Relaxed structures from a DFT study of Ar on Ru's site at the prismatic ⟨a⟩ edge dislocation in Ru (P63/mmc)

They can include metastable forms and reference structures, such as a clean host or a free molecule. Learned potentials proposed many of the starting structures, and made any amorphous part.

The defect in the dipole's cell (ArRu647), relaxed in PBEsol with the first 424 atoms held:
648
Lattice="36.5623 0 0 1.2785 27.9945 0 0 0 8.4954" pbc="T T T"
Ru 24.765 1.202 0.001
Ru 27.54 1.221 0.001
Ru 21.99 1.262 0.001
Ru 30.333 1.317 0.001
Ru 19.19 1.385 0.001
Ru 33.139 1.44 0.001
Ru 16.396 1.511 0.001
Ru 13.59 1.647 0.001
Ru 35.95 1.571 0.001
Ru 2.203 1.706 0.001
Ru 5.069 1.844 0.001
Ru 10.767 1.772 0.001
Ru 7.897 1.909 0.001
Ru 26.142 3.534 0.001
Ru 20.654 3.629 0.001
Ru 23.401 3.554 0.001
Ru 28.887 3.576 0.001
Ru 17.89 3.741 0.001
Ru 31.65 3.666 0.001
Ru 34.426 3.784 0.001
Ru 0.657 3.914 0.001
Ru 15.121 3.865 0.001
Ru 12.313 3.998 0.001
Ru 3.474 4.056 0.001
Ru 9.509 4.143 0.001
Ru 6.395 4.243 0.001
Ru 22.066 5.915 0.001
Ru 24.777 5.869 0.001
Ru 30.207 5.932 0.001
Ru 19.352 6 0.001
Ru 32.933 6.026 0.001
Ru 16.627 6.112 0.001
Ru 35.669 6.143 0.001
Ru 13.882 6.231 0.001
Ru 1.887 6.271 0.001
Ru 4.671 6.44 0
Ru 8.126 6.424 0.002
Ru 11.076 6.373 0.001
Ru 18.115 8.397 0.001
Ru 15.479 8.521 0.001
Ru 36.764 8.554 0.001
Ru 2.775 8.739 0.001
Ru 12.884 8.674 0.001
Ru 5.314 8.927 0
Ru 10.343 8.872 0.001
Ru 7.816 8.973 0
Ru 16.89 10.828 0.001
Ru 1.378 11.002 0.001
Ru 14.286 10.968 0.001
Ru 11.699 11.111 0
Ru 3.963 11.15 0
Ru 9.12 11.232 0
Ru 6.54 11.268 0
Ru 15.657 13.281 0.001
Ru 2.6 13.446 0.001
Ru 13.059 13.422 0.001
Ru 10.453 13.534 0
Ru 5.211 13.555 0
Ru 7.834 13.588 0
Ru 14.404 15.726 0.001
Ru 3.868 15.844 0.001
Ru 11.784 15.834 0.001
Ru 6.508 15.903 0
Ru 9.151 15.898 0
Ru 15.769 18.034 0.001
Ru 2.503 18.141 0.001
Ru 13.133 18.141 0.001
Ru 5.159 18.216 0.001
Ru 7.822 18.243 0
Ru 10.483 18.217 0.001
Ru 17.189 20.329 0.001
Ru 1.092 20.422 0.001
Ru 14.523 20.439 0.001
Ru 3.776 20.514 0.001
Ru 11.845 20.524 0.001
Ru 6.469 20.566 0.001
Ru 9.158 20.57 0.001
Ru 18.721 22.591 0.001
Ru 15.982 22.708 0.001
Ru 36.162 22.677 0.001
Ru 2.343 22.786 0.001
Ru 13.249 22.813 0.001
Ru 5.077 22.868 0.001
Ru 7.804 22.904 0.001
Ru 10.526 22.884 0.001
Ru 20.261 24.809 0.001
Ru 17.467 24.945 0.001
Ru 34.643 24.894 0.001
Ru 37.432 25.022 0.001
Ru 3.651 25.136 0.001
Ru 14.694 25.067 0.001
Ru 6.417 25.216 0.001
Ru 9.171 25.229 0.001
Ru 11.925 25.176 0.001
Ru 24.633 26.893 0.001
Ru 21.782 27.03 0.001
Ru 30.282 26.962 0.001
Ru 33.114 27.098 0.001
Ru 18.981 27.157 0.001
Ru 35.924 27.229 0.001
Ru 16.175 27.292 0.001
Ru 2.173 27.36 0.001
Ru 13.38 27.418 0.001
Ru 4.981 27.483 0.001
Ru 10.567 27.534 0.001
Ru 7.786 27.562 0.001
Ru 26.152 0.435 2.125
Ru 23.372 0.461 2.125
Ru 28.958 0.516 2.125
Ru 20.559 0.578 2.125
Ru 31.766 0.639 2.125
Ru 17.763 0.703 2.125
Ru 14.957 0.839 2.125
Ru 34.579 0.771 2.125
Ru 0.827 0.902 2.125
Ru 3.659 1.037 2.125
Ru 12.157 0.965 2.125
Ru 6.496 1.134 2.125
Ru 9.307 1.102 2.125
Ru 22.014 2.82 2.125
Ru 24.768 2.768 2.125
Ru 27.522 2.782 2.125
Ru 19.245 2.928 2.125
Ru 30.288 2.863 2.125
Ru 16.472 3.05 2.125
Ru 33.07 2.978 2.125
Ru 35.86 3.106 2.125
Ru 2.108 3.243 2.125
Ru 13.678 3.187 2.125
Ru 10.872 3.315 2.124
Ru 4.968 3.399 2.125
Ru 7.934 3.515 2.124
Ru 23.413 5.112 2.125
Ru 26.134 5.093 2.125
Ru 28.861 5.13 2.125
Ru 20.689 5.183 2.125
Ru 31.595 5.213 2.125
Ru 17.957 5.288 2.125
Ru 34.339 5.323 2.125
Ru 0.541 5.446 2.125
Ru 15.217 5.404 2.125
Ru 12.43 5.527 2.125
Ru 3.346 5.568 2.125
Ru 6.318 5.638 2.125
Ru 9.603 5.611 2.124
Ru 19.414 7.556 2.125
Ru 16.748 7.666 2.125
Ru 35.508 7.695 2.125
Ru 1.57 7.84 2.125
Ru 14.112 7.795 2.125
Ru 4.108 8.04 2.125
Ru 6.596 8.019 2.122
Ru 11.534 7.96 2.124
Ru 9.025 8.075 2.125
Ru 18.169 9.961 2.125
Ru 15.552 10.085 2.125
Ru 36.681 10.11 2.125
Ru 12.957 10.219 2.124
Ru 2.706 10.267 2.124
Ru 5.28 10.43 2.124
Ru 10.38 10.374 2.124
Ru 7.823 10.495 2.124
Ru 16.926 12.399 2.125
Ru 14.328 12.541 2.125
Ru 1.331 12.571 2.125
Ru 3.927 12.704 2.124
Ru 11.735 12.678 2.124
Ru 6.529 12.803 2.124
Ru 9.135 12.777 2.124
Ru 15.679 14.852 2.125
Ru 2.579 14.997 2.124
Ru 13.073 14.981 2.124
Ru 5.198 15.096 2.124
Ru 7.83 15.126 2.124
Ru 10.457 15.081 2.124
Ru 14.427 17.294 2.125
Ru 3.847 17.399 2.124
Ru 11.796 17.395 2.124
Ru 6.497 17.454 2.124
Ru 9.149 17.451 2.124
Ru 15.822 19.598 2.125
Ru 2.46 19.695 2.125
Ru 13.163 19.7 2.124
Ru 5.136 19.769 2.124
Ru 7.815 19.795 2.124
Ru 10.493 19.772 2.124
Ru 17.312 21.883 2.125
Ru 1.005 21.973 2.125
Ru 14.585 21.995 2.125
Ru 3.73 22.066 2.125
Ru 6.45 22.121 2.124
Ru 9.16 22.127 2.124
Ru 11.872 22.081 2.124
Ru 18.818 24.131 2.125
Ru 36.076 24.216 2.125
Ru 2.289 24.333 2.125
Ru 16.049 24.255 2.125
Ru 5.052 24.422 2.124
Ru 10.537 24.442 2.125
Ru 13.284 24.367 2.125
Ru 7.796 24.463 2.124
Ru 23.173 26.223 2.125
Ru 20.35 26.348 2.125
Ru 31.738 26.294 2.125
Ru 34.553 26.429 2.125
Ru 17.544 26.485 2.125
Ru 14.748 26.611 2.125
Ru 37.363 26.559 2.125
Ru 3.606 26.682 2.125
Ru 11.949 26.733 2.125
Ru 6.4 26.777 2.125
Ru 9.174 26.795 2.124
Ru 24.765 1.202 4.249
Ru 27.54 1.221 4.249
Ru 21.99 1.262 4.249
Ru 30.333 1.317 4.249
Ru 19.19 1.385 4.249
Ru 33.139 1.44 4.249
Ru 16.396 1.511 4.249
Ru 13.59 1.647 4.249
Ru 35.95 1.571 4.249
Ru 2.203 1.706 4.249
Ru 5.069 1.844 4.248
Ru 10.767 1.772 4.249
Ru 7.897 1.909 4.248
Ru 26.142 3.534 4.249
Ru 20.654 3.629 4.249
Ru 23.401 3.554 4.249
Ru 28.887 3.576 4.249
Ru 17.89 3.741 4.249
Ru 31.65 3.666 4.249
Ru 34.426 3.784 4.249
Ru 0.657 3.914 4.249
Ru 15.121 3.864 4.249
Ru 12.313 3.998 4.249
Ru 3.474 4.056 4.248
Ru 9.509 4.143 4.249
Ru 6.395 4.243 4.249
Ru 22.066 5.915 4.249
Ru 24.777 5.869 4.249
Ru 30.207 5.932 4.249
Ru 19.352 6 4.249
Ru 32.933 6.026 4.249
Ru 16.627 6.112 4.249
Ru 35.669 6.143 4.249
Ru 13.882 6.231 4.248
Ru 1.887 6.271 4.248
Ru 4.671 6.439 4.248
Ru 8.126 6.424 4.25
Ru 11.076 6.373 4.249
Ru 18.115 8.397 4.249
Ru 15.479 8.521 4.249
Ru 36.764 8.554 4.249
Ru 2.775 8.739 4.248
Ru 12.884 8.674 4.248
Ru 5.314 8.927 4.248
Ru 10.343 8.872 4.249
Ru 7.816 8.973 4.247
Ru 16.89 10.828 4.249
Ru 1.378 11.002 4.248
Ru 14.286 10.968 4.249
Ru 11.699 11.111 4.248
Ru 3.963 11.15 4.248
Ru 9.12 11.232 4.248
Ru 6.54 11.268 4.248
Ru 15.657 13.281 4.249
Ru 2.6 13.446 4.248
Ru 13.059 13.422 4.248
Ru 10.453 13.534 4.248
Ru 5.211 13.555 4.248
Ru 7.834 13.588 4.248
Ru 14.404 15.726 4.248
Ru 3.868 15.844 4.248
Ru 11.784 15.834 4.248
Ru 6.508 15.903 4.248
Ru 9.151 15.898 4.248
Ru 15.769 18.034 4.249
Ru 2.503 18.141 4.248
Ru 13.133 18.141 4.248
Ru 5.159 18.216 4.248
Ru 7.822 18.243 4.248
Ru 10.483 18.217 4.248
Ru 17.189 20.329 4.249
Ru 1.092 20.422 4.249
Ru 14.523 20.439 4.248
Ru 3.776 20.514 4.248
Ru 11.845 20.524 4.248
Ru 6.469 20.566 4.248
Ru 9.158 20.57 4.248
Ru 18.721 22.591 4.249
Ru 15.982 22.708 4.249
Ru 36.162 22.677 4.249
Ru 2.343 22.786 4.249
Ru 13.249 22.813 4.248
Ru 5.077 22.868 4.248
Ru 7.804 22.904 4.248
Ru 10.526 22.884 4.248
Ru 20.261 24.809 4.249
Ru 17.467 24.945 4.249
Ru 34.643 24.894 4.249
Ru 37.432 25.022 4.249
Ru 3.651 25.136 4.249
Ru 14.694 25.067 4.249
Ru 6.417 25.216 4.248
Ru 9.171 25.229 4.248
Ru 11.925 25.176 4.248
Ru 24.633 26.893 4.249
Ru 21.782 27.03 4.249
Ru 30.282 26.962 4.249
Ru 33.114 27.098 4.249
Ru 18.981 27.157 4.249
Ru 35.924 27.229 4.249
Ru 16.175 27.292 4.249
Ru 2.173 27.36 4.249
Ru 13.38 27.418 4.249
Ru 4.981 27.483 4.249
Ru 10.567 27.534 4.248
Ru 7.786 27.562 4.248
Ru 26.152 0.435 6.373
Ru 23.372 0.461 6.373
Ru 28.958 0.516 6.373
Ru 20.559 0.578 6.373
Ru 31.766 0.639 6.373
Ru 17.763 0.703 6.373
Ru 14.957 0.839 6.372
Ru 34.579 0.771 6.373
Ru 0.827 0.902 6.372
Ru 3.659 1.037 6.372
Ru 12.157 0.965 6.373
Ru 6.496 1.134 6.372
Ru 9.307 1.102 6.372
Ru 22.014 2.82 6.373
Ru 24.768 2.768 6.373
Ru 27.522 2.782 6.373
Ru 19.245 2.928 6.373
Ru 30.288 2.863 6.373
Ru 16.472 3.05 6.373
Ru 33.07 2.978 6.373
Ru 35.86 3.106 6.372
Ru 2.108 3.243 6.372
Ru 13.678 3.187 6.373
Ru 10.872 3.315 6.372
Ru 4.968 3.399 6.372
Ru 7.934 3.515 6.372
Ru 23.413 5.112 6.373
Ru 26.134 5.093 6.373
Ru 28.861 5.13 6.373
Ru 20.689 5.183 6.373
Ru 31.595 5.213 6.373
Ru 17.957 5.288 6.373
Ru 34.339 5.323 6.372
Ru 0.541 5.446 6.372
Ru 15.217 5.404 6.373
Ru 12.43 5.527 6.373
Ru 3.346 5.568 6.373
Ru 6.318 5.638 6.373
Ru 9.602 5.611 6.372
Ru 19.414 7.556 6.373
Ru 16.748 7.666 6.373
Ru 35.508 7.695 6.373
Ru 1.57 7.84 6.373
Ru 14.112 7.795 6.372
Ru 4.108 8.04 6.372
Ru 6.596 8.019 6.37
Ru 11.534 7.96 6.372
Ru 9.025 8.075 6.372
Ru 18.169 9.961 6.373
Ru 15.552 10.085 6.372
Ru 36.681 10.11 6.372
Ru 12.957 10.219 6.372
Ru 2.706 10.267 6.372
Ru 5.28 10.43 6.371
Ru 10.38 10.374 6.372
Ru 7.823 10.495 6.371
Ru 16.926 12.399 6.372
Ru 14.328 12.541 6.372
Ru 1.331 12.571 6.372
Ru 3.927 12.704 6.372
Ru 11.735 12.678 6.372
Ru 6.529 12.803 6.371
Ru 9.135 12.777 6.371
Ru 15.679 14.852 6.372
Ru 2.579 14.997 6.372
Ru 13.073 14.981 6.372
Ru 5.198 15.096 6.371
Ru 7.83 15.126 6.372
Ru 10.457 15.081 6.371
Ru 14.427 17.294 6.372
Ru 3.847 17.399 6.372
Ru 11.796 17.395 6.372
Ru 6.497 17.454 6.372
Ru 9.149 17.451 6.372
Ru 15.822 19.598 6.372
Ru 2.46 19.695 6.372
Ru 13.163 19.7 6.372
Ru 5.136 19.769 6.372
Ru 7.815 19.795 6.372
Ru 10.493 19.772 6.372
Ru 17.312 21.883 6.372
Ru 1.005 21.973 6.372
Ru 14.585 21.995 6.372
Ru 3.73 22.066 6.372
Ru 6.45 22.121 6.372
Ru 9.16 22.127 6.372
Ru 11.872 22.081 6.372
Ru 18.818 24.131 6.372
Ru 36.076 24.216 6.373
Ru 2.289 24.333 6.372
Ru 16.049 24.255 6.372
Ru 5.052 24.422 6.372
Ru 10.537 24.442 6.372
Ru 13.284 24.367 6.372
Ru 7.796 24.463 6.372
Ru 23.173 26.223 6.373
Ru 20.35 26.348 6.372
Ru 31.738 26.294 6.373
Ru 34.553 26.429 6.373
Ru 17.544 26.485 6.372
Ru 14.748 26.611 6.372
Ru 37.363 26.559 6.372
Ru 3.606 26.682 6.372
Ru 11.949 26.733 6.372
Ru 6.4 26.777 6.372
Ru 9.174 26.795 6.372
Ru 27.488 5.874 0.001
Ru 23.442 8.221 0.001
Ru 26.121 8.195 0.001
Ru 28.803 8.223 0.001
Ru 20.773 8.295 0.002
Ru 31.479 8.3 0.001
Ru 34.138 8.416 0.001
Ru 24.783 10.534 0.002
Ru 22.141 10.601 0.002
Ru 30.093 10.588 0.002
Ru 19.508 10.703 0.002
Ru 32.726 10.704 0.002
Ru 35.343 10.842 0.001
Ru 20.864 13.017 0.003
Ru 31.356 13.005 -0.001
Ru 18.257 13.145 0.002
Ru 33.963 13.14 0.002
Ru 36.562 13.297 0.001
Ru 24.815 15.234 0.007
Ru 29.993 15.308 0.006
Ru 32.601 15.426 -0.001
Ru 19.612 15.456 0.001
Ru 17.012 15.596 0.001
Ru 35.198 15.59 0.001
Ru 1.245 15.731 0.001
Ru 23.559 17.631 0
Ru 20.985 17.776 0.004
Ru 18.388 17.91 0.003
Ru 33.816 17.889 0.003
Ru 36.429 18.024 0.002
Ru 24.913 19.931 0.026
Ru 29.837 19.974 0.01
Ru 19.825 20.199 0.002
Ru 34.995 20.303 0.001
Ru 24.324 22.392 0.001
Ru 27.624 22.356 0.018
Ru 30.598 22.441 0
Ru 21.504 22.471 0
Ru 33.402 22.556 0
Ru 26.005 24.48 0
Ru 28.969 24.6 0.002
Ru 23.061 24.684 0
Ru 31.835 24.758 0.001
Ru 27.442 26.863 0.001
Ru 24.778 7.423 2.125
Ru 27.469 7.428 2.125
Ru 22.09 7.47 2.125
Ru 30.163 7.481 2.125
Ru 32.848 7.574 2.125
Ru 26.111 9.742 2.126
Ru 23.449 9.772 2.125
Ru 28.781 9.77 2.126
Ru 31.438 9.85 2.125
Ru 20.803 9.856 2.125
Ru 34.07 9.974 2.125
Ru 24.793 12.093 2.126
Ru 27.429 12.072 2.125
Ru 30.06 12.148 2.126
Ru 22.153 12.161 2.125
Ru 19.535 12.271 2.125
Ru 32.689 12.265 2.125
Ru 35.297 12.41 2.125
Ru 26.05 14.31 2.126
Ru 28.765 14.338 2.126
Ru 23.48 14.472 2.126
Ru 20.876 14.577 2.126
Ru 31.337 14.562 2.126
Ru 18.282 14.716 2.125
Ru 33.937 14.705 2.125
Ru 36.532 14.86 2.125
Ar 27.477 16.427 2.124
Ru 24.821 16.79 2.126
Ru 22.271 16.884 2.126
Ru 29.991 16.892 2.126
Ru 19.658 17.028 2.125
Ru 32.532 16.996 2.125
Ru 17.048 17.167 2.125
Ru 35.153 17.156 2.125
Ru 1.211 17.294 2.125
Ru 23.603 19.128 2.125
Ru 26.172 19.08 2.127
Ru 28.585 19.152 2.125
Ru 21.062 19.327 2.126
Ru 31.164 19.262 2.125
Ru 33.733 19.45 2.125
Ru 18.462 19.473 2.125
Ru 36.362 19.581 2.125
Ru 22.858 21.628 2.124
Ru 25.767 21.587 2.122
Ru 29.301 21.571 2.126
Ru 32.061 21.735 2.125
Ru 20.052 21.764 2.125
Ru 34.835 21.856 2.125
Ru 27.54 23.762 2.124
Ru 24.418 23.869 2.124
Ru 21.624 23.999 2.125
Ru 30.469 23.955 2.125
Ru 33.285 24.087 2.125
Ru 26.043 26.087 2.125
Ru 28.869 26.156 2.125
Ru 27.488 5.874 4.249
Ru 23.442 8.221 4.249
Ru 26.121 8.195 4.25
Ru 28.803 8.223 4.25
Ru 20.773 8.295 4.249
Ru 31.479 8.3 4.249
Ru 34.138 8.416 4.249
Ru 24.783 10.534 4.249
Ru 22.141 10.601 4.248
Ru 30.093 10.588 4.249
Ru 19.508 10.703 4.249
Ru 32.725 10.704 4.248
Ru 35.343 10.842 4.248
Ru 20.865 13.017 4.248
Ru 18.257 13.144 4.249
Ru 33.963 13.14 4.248
Ru 36.562 13.297 4.248
Ru 24.815 15.234 4.246
Ru 29.993 15.308 4.244
Ru 19.611 15.456 4.249
Ru 17.012 15.596 4.248
Ru 35.198 15.59 4.248
Ru 1.245 15.731 4.248
Ru 20.985 17.776 4.247
Ru 18.388 17.91 4.248
Ru 33.816 17.888 4.247
Ru 36.429 18.024 4.248
Ru 24.913 19.931 4.225
Ru 29.837 19.973 4.24
Ru 19.825 20.2 4.248
Ru 34.994 20.303 4.248
Ru 24.324 22.392 4.248
Ru 27.623 22.356 4.231
Ru 30.599 22.441 4.249
Ru 21.504 22.47 4.249
Ru 28.969 24.6 4.248
Ru 31.835 24.759 4.25
Ru 27.442 26.863 4.249
Ru 27.439 10.53 4.252
Ru 26.103 12.848 4.261
Ru 23.478 12.917 4.252
Ru 28.741 12.877 4.261
Ru 31.356 13.006 4.252
Ru 27.4 15.156 4.321
Ru 22.205 15.318 4.252
Ru 32.601 15.426 4.251
Ru 26.121 17.532 4.296
Ru 23.56 17.631 4.251
Ru 28.651 17.617 4.296
Ru 31.234 17.74 4.254
Ru 22.404 20.041 4.252
Ru 27.346 19.982 4.335
Ru 32.373 20.164 4.251
Ru 33.402 22.556 4.25
Ru 26.005 24.48 4.251
Ru 23.061 24.685 4.25
Ru 24.777 7.423 6.373
Ru 27.469 7.428 6.373
Ru 22.091 7.471 6.373
Ru 30.163 7.481 6.373
Ru 32.847 7.575 6.372
Ru 26.112 9.746 6.373
Ru 23.45 9.775 6.373
Ru 28.78 9.774 6.373
Ru 20.802 9.855 6.373
Ru 31.436 9.853 6.373
Ru 34.07 9.973 6.373
Ru 24.778 12.087 6.373
Ru 27.43 12.077 6.373
Ru 30.076 12.142 6.373
Ru 22.15 12.161 6.373
Ru 19.533 12.27 6.373
Ru 32.692 12.266 6.373
Ru 35.298 12.408 6.373
Ru 26.088 14.394 6.373
Ru 28.742 14.426 6.373
Ru 23.483 14.461 6.373
Ru 20.877 14.575 6.373
Ru 31.335 14.554 6.373
Ru 18.28 14.715 6.373
Ru 33.937 14.702 6.373
Ru 36.534 14.859 6.373
Ru 27.399 16.735 6.373
Ru 24.811 16.76 6.374
Ru 29.982 16.844 6.373
Ru 22.238 16.885 6.373
Ru 19.652 17.029 6.373
Ru 32.562 16.993 6.373
Ru 17.048 17.167 6.373
Ru 35.157 17.157 6.372
Ru 1.211 17.294 6.372
Ru 26.106 19.022 6.374
Ru 23.594 19.131 6.373
Ru 28.641 19.07 6.373
Ru 21.053 19.319 6.373
Ru 31.172 19.262 6.373
Ru 33.74 19.443 6.373
Ru 18.458 19.473 6.373
Ru 36.364 19.581 6.372
Ru 22.861 21.627 6.372
Ru 25.788 21.568 6.371
Ru 29.272 21.559 6.373
Ru 32.054 21.731 6.373
Ru 20.054 21.764 6.373
Ru 34.833 21.856 6.373
Ru 27.545 23.742 6.372
Ru 24.425 23.858 6.372
Ru 30.464 23.947 6.373
Ru 21.623 23.999 6.372
Ru 33.285 24.087 6.373
Ru 26.044 26.085 6.373
Ru 28.869 26.152 6.373
Ru 27.4 15.155 8.426
Ru 28.651 17.617 8.45
Ru 27.345 19.982 8.415
Ru 27.44 10.529 8.495
Ru 26.103 12.848 8.487
Ru 23.478 12.918 8.495
Ru 28.741 12.877 8.486
Ru 22.205 15.318 8.494
Ru 26.121 17.533 8.452
Ru 31.234 17.74 8.492
Ru 22.404 20.041 8.494
Ru 32.373 20.164 8.494
